Relaxed structures from a DFT study of Ru(hfac)2(CO)2 adsorbed on Ru(0001)

They can include metastable forms and reference structures, such as a clean host or a free molecule. Learned potentials proposed many of the starting structures, and made any amorphous part.

A slab (C12F12H2O6Ru101), relaxed in rev-vdW-DF2 with the first 50 atoms held:
133
Lattice="13.5531 0 0 -6.7765 11.7373 0 0 0 27.5" pbc="T T F"
Ru 0 1.565 6
Ru 2.711 1.565 6
Ru 5.421 1.565 6
Ru 8.132 1.565 6
Ru 10.842 1.565 6
Ru -1.355 3.912 6
Ru 1.355 3.912 6
Ru 4.066 3.912 6
Ru 6.777 3.912 6
Ru 9.487 3.912 6
Ru -2.711 6.26 6
Ru 0 6.26 6
Ru 2.711 6.26 6
Ru 5.421 6.26 6
Ru 8.132 6.26 6
Ru -4.066 8.607 6
Ru -1.355 8.607 6
Ru 1.355 8.607 6
Ru 4.066 8.607 6
Ru 6.776 8.607 6
Ru -5.421 10.955 6
Ru -2.711 10.955 6
Ru 0 10.955 6
Ru 2.711 10.955 6
Ru 5.421 10.955 6
Ru 1.355 0.782 8.138
Ru 4.066 0.782 8.138
Ru 6.777 0.782 8.138
Ru 9.487 0.782 8.138
Ru 12.198 0.782 8.138
Ru 0 3.13 8.138
Ru 2.711 3.13 8.138
Ru 5.421 3.13 8.138
Ru 8.132 3.13 8.138
Ru 10.843 3.13 8.138
Ru -1.355 5.477 8.138
Ru 1.355 5.477 8.138
Ru 4.066 5.477 8.138
Ru 6.777 5.477 8.138
Ru 9.487 5.477 8.138
Ru -2.711 7.825 8.138
Ru 0 7.825 8.138
Ru 2.711 7.825 8.138
Ru 5.421 7.825 8.138
Ru 8.132 7.825 8.138
Ru -4.066 10.172 8.138
Ru -1.355 10.172 8.138
Ru 1.355 10.172 8.138
Ru 4.066 10.172 8.138
Ru 6.777 10.172 8.138
Ru -0.005 1.538 10.257
Ru 2.708 1.558 10.274
Ru 5.419 1.565 10.284
Ru 8.125 1.565 10.28
Ru 10.837 1.559 10.279
Ru -1.365 3.915 10.271
Ru 1.367 3.932 10.254
Ru 4.072 3.914 10.29
Ru 6.781 3.91 10.285
Ru 9.491 3.913 10.277
Ru -2.712 6.262 10.279
Ru -0.008 6.257 10.265
Ru 2.709 6.265 10.266
Ru 5.423 6.26 10.273
Ru 8.132 6.258 10.279
Ru -4.063 8.602 10.283
Ru -1.356 8.613 10.279
Ru 1.356 8.613 10.28
Ru 4.071 8.607 10.285
Ru 6.778 8.6 10.282
Ru -5.423 10.945 10.251
Ru -2.712 10.958 10.279
Ru -0.003 10.961 10.263
Ru 2.711 10.957 10.28
Ru 5.425 10.951 10.269
Ru 4.081 0.766 12.342
Ru 6.756 0.784 12.34
Ru 9.446 0.764 12.34
Ru 0.075 3.132 12.277
Ru 5.443 3.134 12.34
Ru 8.122 3.143 12.332
Ru 2.715 3.176 12.347
Ru 4.072 5.489 12.342
Ru 6.779 5.479 12.343
Ru 9.471 5.487 12.339
Ru 5.428 7.822 12.343
Ru 8.141 7.814 12.342
Ru -2.745 7.851 12.34
Ru 2.745 7.857 12.336
Ru 4.063 10.146 12.334
Ru 6.78 10.134 12.326
Ru -4.064 10.165 12.334
Ru -1.36 10.192 12.335
Ru 1.35 10.181 12.325
Ru 1.354 0.797 12.371
Ru 10.877 3.119 12.368
Ru -1.396 5.436 12.424
Ru 1.418 5.471 12.39
Ru 0.005 7.875 12.359
Ru 12.179 0.744 12.451
C -0.019 6.027 13.808
O 0.931 2.9 14.229
C 0.908 1.499 14.379
O 11.549 2.866 14.382
O 0.055 7.172 14.364
C -0.423 0.884 14.516
C 11.833 1.511 14.486
F 9.49 1.011 14.768
Ru -0.555 4.306 15.026
H 6.365 11.639 14.994
F 3.198 1.453 15.107
C 10.755 0.831 15.328
C 1.937 1.036 15.411
F 4.155 11.235 15.442
F -4.815 11.423 15.516
C -1.875 5.417 15.682
O 1.031 5.25 15.942
O -2.706 6.079 16.135
F 10.661 1.344 16.561
F 1.687 1.522 16.658
O -0.681 3.083 16.686
F 3.679 5.522 16.72
C 1.392 5.079 17.147
F 2.408 7.228 17.224
C 2.638 5.926 17.482
C -0.137 3.302 17.812
C 0.84 4.248 18.122
F -0.613 1.074 18.509
F 3 5.812 18.778
C -0.652 2.357 18.916
H 1.245 4.276 19.129
F 11.617 2.667 19.209
F 0.07 2.458 20.052

A slab (C12F12H2O6Ru101), relaxed in rev-vdW-DF2 with the first 50 atoms held:
133
Lattice="13.5531 0 0 -6.7765 11.7373 0 0 0 27.5" pbc="T T F"
Ru 0 1.565 6
Ru 2.711 1.565 6
Ru 5.421 1.565 6
Ru 8.132 1.565 6
Ru 10.842 1.565 6
Ru -1.355 3.912 6
Ru 1.355 3.912 6
Ru 4.066 3.912 6
Ru 6.777 3.912 6
Ru 9.487 3.912 6
Ru -2.711 6.26 6
Ru 0 6.26 6
Ru 2.711 6.26 6
Ru 5.421 6.26 6
Ru 8.132 6.26 6
Ru -4.066 8.607 6
Ru -1.355 8.607 6
Ru 1.355 8.607 6
Ru 4.066 8.607 6
Ru 6.776 8.607 6
Ru -5.421 10.955 6
Ru -2.711 10.955 6
Ru 0 10.955 6
Ru 2.711 10.955 6
Ru 5.421 10.955 6
Ru 1.355 0.782 8.138
Ru 4.066 0.782 8.138
Ru 6.777 0.782 8.138
Ru 9.487 0.782 8.138
Ru 12.198 0.782 8.138
Ru 0 3.13 8.138
Ru 2.711 3.13 8.138
Ru 5.421 3.13 8.138
Ru 8.132 3.13 8.138
Ru 10.843 3.13 8.138
Ru -1.355 5.477 8.138
Ru 1.355 5.477 8.138
Ru 4.066 5.477 8.138
Ru 6.777 5.477 8.138
Ru 9.487 5.477 8.138
Ru -2.711 7.825 8.138
Ru 0 7.825 8.138
Ru 2.711 7.825 8.138
Ru 5.421 7.825 8.138
Ru 8.132 7.825 8.138
Ru -4.066 10.172 8.138
Ru -1.355 10.172 8.138
Ru 1.355 10.172 8.138
Ru 4.066 10.172 8.138
Ru 6.777 10.172 8.138
Ru 8.143 6.268 10.248
Ru -0.006 1.557 10.277
Ru 2.706 1.57 10.283
Ru 5.421 1.56 10.292
Ru 8.131 1.565 10.284
Ru 10.835 1.564 10.262
Ru -1.364 3.909 10.278
Ru 1.357 3.922 10.264
Ru 4.055 3.895 10.26
Ru 6.78 3.915 10.273
Ru 9.482 3.911 10.278
Ru -2.704 6.26 10.283
Ru -0.001 6.259 10.28
Ru 2.704 6.265 10.269
Ru 5.439 6.276 10.254
Ru -4.059 8.61 10.281
Ru -1.354 8.608 10.279
Ru 1.359 8.602 10.279
Ru 4.067 8.611 10.279
Ru 6.781 8.606 10.268
Ru -5.418 10.953 10.283
Ru -2.71 10.956 10.274
Ru 0.005 10.952 10.284
Ru 2.706 10.957 10.28
Ru 5.418 10.951 10.279
Ru 1.346 0.734 12.338
Ru 4.064 0.77 12.346
Ru 6.784 0.762 12.341
Ru 9.478 0.795 12.339
Ru 12.186 0.772 12.323
Ru -0.066 3.091 12.347
Ru 8.15 3.121 12.343
Ru 10.813 3.124 12.333
Ru 4.103 5.412 12.286
Ru -1.398 5.493 12.338
Ru 9.494 5.479 12.334
Ru -2.698 7.825 12.342
Ru -0.014 7.828 12.341
Ru 8.168 7.843 12.323
Ru -4.062 10.168 12.342
Ru -1.358 10.171 12.342
Ru 1.338 10.171 12.333
Ru 4.058 10.21 12.338
Ru 6.798 10.189 12.333
Ru 2.733 3.079 12.426
Ru 5.391 3.103 12.351
Ru 1.345 5.52 12.411
Ru 6.779 5.475 12.356
Ru 2.735 7.788 12.38
Ru 5.448 7.857 12.447
C 1.405 3.991 13.754
O 4.834 4.757 14.191
O 0.464 3.447 14.405
C 6.009 5.522 14.378
O 3.334 7.299 14.397
C 5.837 6.977 14.51
C 4.631 7.768 14.485
F 3.853 10.03 14.792
Ru 2.921 5.209 14.964
H 6.69 7.474 14.98
F 7.216 3.583 15.117
C 4.673 9.044 15.321
C 6.925 4.881 15.423
F 5.904 9.581 15.427
F 8.1 5.554 15.515
O 1.113 5.938 15.593
C 2.833 3.54 15.763
F -0.583 8.213 15.965
O 2.856 2.541 16.337
F -1.403 6.245 16.447
F 4.206 8.846 16.572
F 6.383 4.857 16.662
O 3.838 5.892 16.662
C 0.947 6.561 16.687
C -0.474 7.15 16.802
C 3.206 6.405 17.642
C 1.863 6.772 17.721
F -0.753 7.577 18.051
F 5.329 7.021 18.546
H 1.516 7.263 18.625
C 4.101 6.598 18.884
F 4.226 5.409 19.522
F 3.573 7.483 19.756

A slab (C12F12H2O6Ru101), relaxed in rev-vdW-DF2 with the first 50 atoms held:
133
Lattice="13.5531 0 0 -6.7765 11.7373 0 0 0 27.5" pbc="T T F"
Ru 0 1.565 6
Ru 2.711 1.565 6
Ru 5.421 1.565 6
Ru 8.132 1.565 6
Ru 10.842 1.565 6
Ru -1.355 3.912 6
Ru 1.355 3.912 6
Ru 4.066 3.912 6
Ru 6.777 3.912 6
Ru 9.487 3.912 6
Ru -2.711 6.26 6
Ru 0 6.26 6
Ru 2.711 6.26 6
Ru 5.421 6.26 6
Ru 8.132 6.26 6
Ru -4.066 8.607 6
Ru -1.355 8.607 6
Ru 1.355 8.607 6
Ru 4.066 8.607 6
Ru 6.776 8.607 6
Ru -5.421 10.955 6
Ru -2.711 10.955 6
Ru 0 10.955 6
Ru 2.711 10.955 6
Ru 5.421 10.955 6
Ru 1.355 0.782 8.138
Ru 4.066 0.782 8.138
Ru 6.777 0.782 8.138
Ru 9.487 0.782 8.138
Ru 12.198 0.782 8.138
Ru 0 3.13 8.138
Ru 2.711 3.13 8.138
Ru 5.421 3.13 8.138
Ru 8.132 3.13 8.138
Ru 10.843 3.13 8.138
Ru -1.355 5.477 8.138
Ru 1.355 5.477 8.138
Ru 4.066 5.477 8.138
Ru 6.777 5.477 8.138
Ru 9.487 5.477 8.138
Ru -2.711 7.825 8.138
Ru 0 7.825 8.138
Ru 2.711 7.825 8.138
Ru 5.421 7.825 8.138
Ru 8.132 7.825 8.138
Ru -4.066 10.172 8.138
Ru -1.355 10.172 8.138
Ru 1.355 10.172 8.138
Ru 4.066 10.172 8.138
Ru 6.777 10.172 8.138
Ru -0.003 1.571 10.285
Ru 2.698 1.58 10.25
Ru 5.426 1.574 10.267
Ru 8.135 1.568 10.276
Ru 10.838 1.563 10.271
Ru -1.363 3.909 10.284
Ru 1.362 3.914 10.274
Ru 4.074 3.922 10.278
Ru 6.77 3.914 10.28
Ru 9.5 3.922 10.28
Ru 2.709 6.249 10.285
Ru -2.711 6.263 10.285
Ru 0.005 6.259 10.28
Ru 5.416 6.264 10.281
Ru 8.126 6.26 10.274
Ru -4.069 8.605 10.283
Ru -1.353 8.616 10.272
Ru 1.354 8.612 10.278
Ru 4.069 8.61 10.272
Ru 6.77 8.607 10.273
Ru -2.7 10.939 10.25
Ru -5.433 10.954 10.277
Ru 0.009 10.95 10.265
Ru 2.703 10.96 10.277
Ru 5.418 10.953 10.275
Ru 1.307 0.745 12.318
Ru 4.005 0.726 12.269
Ru 9.516 0.772 12.336
Ru 12.179 0.763 12.34
Ru 10.847 3.128 12.329
Ru 8.175 3.162 12.324
Ru -1.371 5.495 12.332
Ru 1.355 5.52 12.338
Ru 4.067 5.515 12.347
Ru 6.773 5.495 12.331
Ru 9.494 5.505 12.333
Ru -2.712 7.811 12.336
Ru 0.004 7.825 12.337
Ru 2.716 7.828 12.34
Ru 5.415 7.822 12.344
Ru 8.114 7.814 12.337
Ru -4.09 10.149 12.326
Ru 1.381 10.144 12.34
Ru 4.06 10.174 12.337
Ru 6.766 10.173 12.338
Ru 6.811 0.812 12.441
Ru -0.04 3.148 12.371
Ru 5.418 3.123 12.381
Ru -1.359 10.212 12.408
Ru 2.751 3.094 12.481
C 1.726 3.025 14.081
O 3.827 0.138 14.254
O 5.447 2.517 14.423
C -1.781 11.097 14.411
C 6.247 0.113 14.535
C 6.431 1.543 14.477
O 0.655 3.325 14.586
F 8.097 3.257 14.763
H 0.288 11.298 15.005
Ru 3.449 2.053 15.113
F -3.054 9.193 15.121
F 8.659 1.211 15.335
C 7.615 2.065 15.286
C -1.995 9.99 15.449
F -0.897 9.201 15.552
O 3.407 3.97 15.834
C 1.949 1.375 15.955
F 4.673 6.451 16.254
O 1.08 0.88 16.53
F 7.279 2.362 16.558
O 4.524 1.417 16.747
F -2.262 10.462 16.688
C 3.919 4.316 16.944
F 2.605 6.3 16.945
C 3.856 5.843 17.147
C 4.751 2.152 17.76
C 4.509 3.516 17.926
F 4.244 6.214 18.385
F 6.262 0.46 18.509
H 4.831 3.987 18.849
C 5.361 1.36 18.937
F 4.37 0.693 19.577
F 5.965 2.168 19.835

A slab (C12F12H2O6Ru101), relaxed in rev-vdW-DF2 with the first 50 atoms held:
133
Lattice="13.5531 0 0 -6.7765 11.7373 0 0 0 27.5" pbc="T T F"
Ru 0 1.565 6
Ru 2.711 1.565 6
Ru 5.421 1.565 6
Ru 8.132 1.565 6
Ru 10.842 1.565 6
Ru -1.355 3.912 6
Ru 1.355 3.912 6
Ru 4.066 3.912 6
Ru 6.777 3.912 6
Ru 9.487 3.912 6
Ru -2.711 6.26 6
Ru 0 6.26 6
Ru 2.711 6.26 6
Ru 5.421 6.26 6
Ru 8.132 6.26 6
Ru -4.066 8.607 6
Ru -1.355 8.607 6
Ru 1.355 8.607 6
Ru 4.066 8.607 6
Ru 6.776 8.607 6
Ru -5.421 10.955 6
Ru -2.711 10.955 6
Ru 0 10.955 6
Ru 2.711 10.955 6
Ru 5.421 10.955 6
Ru 1.355 0.782 8.138
Ru 4.066 0.782 8.138
Ru 6.777 0.782 8.138
Ru 9.487 0.782 8.138
Ru 12.198 0.782 8.138
Ru 0 3.13 8.138
Ru 2.711 3.13 8.138
Ru 5.421 3.13 8.138
Ru 8.132 3.13 8.138
Ru 10.843 3.13 8.138
Ru -1.355 5.477 8.138
Ru 1.355 5.477 8.138
Ru 4.066 5.477 8.138
Ru 6.777 5.477 8.138
Ru 9.487 5.477 8.138
Ru -2.711 7.825 8.138
Ru 0 7.825 8.138
Ru 2.711 7.825 8.138
Ru 5.421 7.825 8.138
Ru 8.132 7.825 8.138
Ru -4.066 10.172 8.138
Ru -1.355 10.172 8.138
Ru 1.355 10.172 8.138
Ru 4.066 10.172 8.138
Ru 6.777 10.172 8.138
Ru 0.004 1.574 10.267
Ru 2.714 1.568 10.276
Ru 5.417 1.564 10.271
Ru 8.129 1.571 10.285
Ru 10.83 1.579 10.25
Ru -1.347 3.922 10.278
Ru 1.349 3.914 10.28
Ru 4.079 3.923 10.279
Ru 6.769 3.91 10.284
Ru 9.493 3.914 10.273
Ru -2.712 6.249 10.285
Ru -0.005 6.264 10.281
Ru 2.705 6.26 10.274
Ru 5.421 6.263 10.285
Ru 8.137 6.259 10.28
Ru -4.067 8.612 10.278
Ru -1.352 8.61 10.272
Ru 1.348 8.607 10.273
Ru 4.063 8.605 10.283
Ru 6.779 8.617 10.272
Ru 5.432 10.939 10.251
Ru -5.412 10.95 10.265
Ru -2.718 10.96 10.277
Ru -0.003 10.953 10.275
Ru 2.699 10.954 10.277
Ru 9.439 0.744 12.318
Ru 12.137 0.727 12.27
Ru 4.095 0.772 12.336
Ru 6.758 0.763 12.34
Ru 5.427 3.129 12.328
Ru 2.754 3.163 12.323
Ru -1.354 5.515 12.347
Ru 1.352 5.495 12.331
Ru 4.073 5.505 12.333
Ru 6.761 5.495 12.332
Ru 9.486 5.521 12.337
Ru -2.706 7.828 12.34
Ru -0.007 7.822 12.344
Ru 2.693 7.814 12.337
Ru 5.42 7.811 12.336
Ru 8.135 7.825 12.337
Ru -4.04 10.144 12.34
Ru 4.042 10.148 12.327
Ru -1.362 10.174 12.337
Ru 1.344 10.173 12.338
Ru 1.39 0.813 12.441
Ru -0.002 3.124 12.38
Ru 8.092 3.148 12.37
Ru 6.771 10.213 12.41
Ru 10.883 3.094 12.48
C 9.86 3.025 14.082
O 11.96 0.151 14.257
O 0.033 2.524 14.423
C 6.349 11.106 14.413
C 0.827 0.118 14.535
C 1.015 1.547 14.477
O 8.787 3.323 14.584
F 2.682 3.259 14.762
H -5.134 11.301 15.006
Ru 11.586 2.068 15.114
F 5.064 9.217 15.135
F 3.244 1.211 15.326
C 2.201 2.066 15.284
C 6.132 10.004 15.454
F 7.223 9.204 15.553
O -2.003 3.993 15.814
C 10.09 1.395 15.966
F -0.666 6.459 16.211
O 9.223 0.904 16.547
F 1.871 2.36 16.558
F 5.878 10.482 16.694
O 12.661 1.445 16.756
F -2.755 6.362 16.847
C -1.479 4.352 16.914
C -1.52 5.883 17.091
C -0.662 2.193 17.758
C -0.892 3.562 17.904
F -1.158 6.267 18.333
F 0.832 0.499 18.537
H -0.563 4.043 18.82
C -0.062 1.413 18.948
F 12.493 0.764 19.595
F 0.546 2.228 19.837

A slab (C12F12H2O6Ru101), relaxed in rev-vdW-DF2 with the first 50 atoms held:
133
Lattice="13.5531 0 0 -6.7765 11.7373 0 0 0 27.5" pbc="T T F"
Ru 0 1.565 6
Ru 2.711 1.565 6
Ru 5.421 1.565 6
Ru 8.132 1.565 6
Ru 10.842 1.565 6
Ru -1.355 3.912 6
Ru 1.355 3.912 6
Ru 4.066 3.912 6
Ru 6.777 3.912 6
Ru 9.487 3.912 6
Ru -2.711 6.26 6
Ru 0 6.26 6
Ru 2.711 6.26 6
Ru 5.421 6.26 6
Ru 8.132 6.26 6
Ru -4.066 8.607 6
Ru -1.355 8.607 6
Ru 1.355 8.607 6
Ru 4.066 8.607 6
Ru 6.776 8.607 6
Ru -5.421 10.955 6
Ru -2.711 10.955 6
Ru 0 10.955 6
Ru 2.711 10.955 6
Ru 5.421 10.955 6
Ru 1.355 0.782 8.138
Ru 4.066 0.782 8.138
Ru 6.777 0.782 8.138
Ru 9.487 0.782 8.138
Ru 12.198 0.782 8.138
Ru 0 3.13 8.138
Ru 2.711 3.13 8.138
Ru 5.421 3.13 8.138
Ru 8.132 3.13 8.138
Ru 10.843 3.13 8.138
Ru -1.355 5.477 8.138
Ru 1.355 5.477 8.138
Ru 4.066 5.477 8.138
Ru 6.777 5.477 8.138
Ru 9.487 5.477 8.138
Ru -2.711 7.825 8.138
Ru 0 7.825 8.138
Ru 2.711 7.825 8.138
Ru 5.421 7.825 8.138
Ru 8.132 7.825 8.138
Ru -4.066 10.172 8.138
Ru -1.355 10.172 8.138
Ru 1.355 10.172 8.138
Ru 4.066 10.172 8.138
Ru 6.777 10.172 8.138
Ru -0.001 1.575 10.288
Ru 2.711 1.559 10.279
Ru 5.423 1.566 10.265
Ru 8.128 1.57 10.27
Ru 10.841 1.551 10.267
Ru -1.344 3.91 10.287
Ru 1.362 3.908 10.281
Ru 4.064 3.913 10.278
Ru 6.777 3.905 10.263
Ru 9.48 3.92 10.262
Ru -2.73 6.271 10.263
Ru 0.016 6.262 10.26
Ru 2.709 6.264 10.27
Ru 5.417 6.26 10.291
Ru 8.126 6.265 10.273
Ru -4.075 8.619 10.281
Ru -1.346 8.605 10.281
Ru 1.355 8.609 10.255
Ru 4.069 8.614 10.283
Ru 6.77 8.613 10.271
Ru 2.709 10.95 10.286
Ru -5.424 10.967 10.28
Ru -2.711 10.955 10.279
Ru -0.001 10.953 10.279
Ru 5.421 10.959 10.281
Ru 9.48 0.735 12.334
Ru 1.351 0.765 12.339
Ru 4.082 0.762 12.333
Ru 6.762 0.78 12.337
Ru 12.201 0.765 12.336
Ru 2.759 3.095 12.337
Ru 5.436 3.12 12.326
Ru 10.839 3.124 12.312
Ru -1.412 5.53 12.297
Ru 4.088 5.484 12.334
Ru 6.749 5.495 12.331
Ru 2.737 7.843 12.324
Ru 5.407 7.831 12.338
Ru -2.756 7.854 12.322
Ru 8.116 7.865 12.333
Ru -4.08 10.198 12.338
Ru -1.351 10.188 12.337
Ru 1.354 10.164 12.336
Ru 4.074 10.178 12.343
Ru 6.769 10.182 12.341
Ru 8.185 3.103 12.381
Ru -0.005 3.155 12.401
Ru 9.411 5.538 12.388
Ru -0.03 7.786 12.387
Ru 1.416 5.465 12.454
O 10.483 3.347 14.304
C 9.069 3.475 14.347
O -1.478 6.103 14.329
C -0.352 6.951 14.39
O 0.073 3.83 14.502
C 1.093 4.782 14.491
C 8.647 4.908 14.498
H 7.545 5.05 14.494
C 0.924 6.221 14.505
F 2.72 3.038 14.794
H 1.75 6.786 14.948
F -1.611 8.879 15.088
F 8.946 1.253 15.237
C 2.272 4.252 15.296
F 3.338 5.084 15.311
F 7.164 2.525 15.44
C 8.52 2.534 15.421
F 7.366 7.226 15.354
C -0.551 8.084 15.402
C 9.231 5.695 15.543
F 0.55 8.873 15.477
Ru -1.644 4.385 15.597
C 8.503 6.965 16.048
F -4.251 8.045 15.951
O 10.266 5.465 16.23
C 11.802 2.801 16.58
F 1.941 3.997 16.577
F 8.916 2.89 16.677
F -0.796 7.636 16.661
C -0.67 5.024 17.041
O 11.803 1.817 17.176
F 8.162 6.803 17.341
O -0.175 5.303 18.043
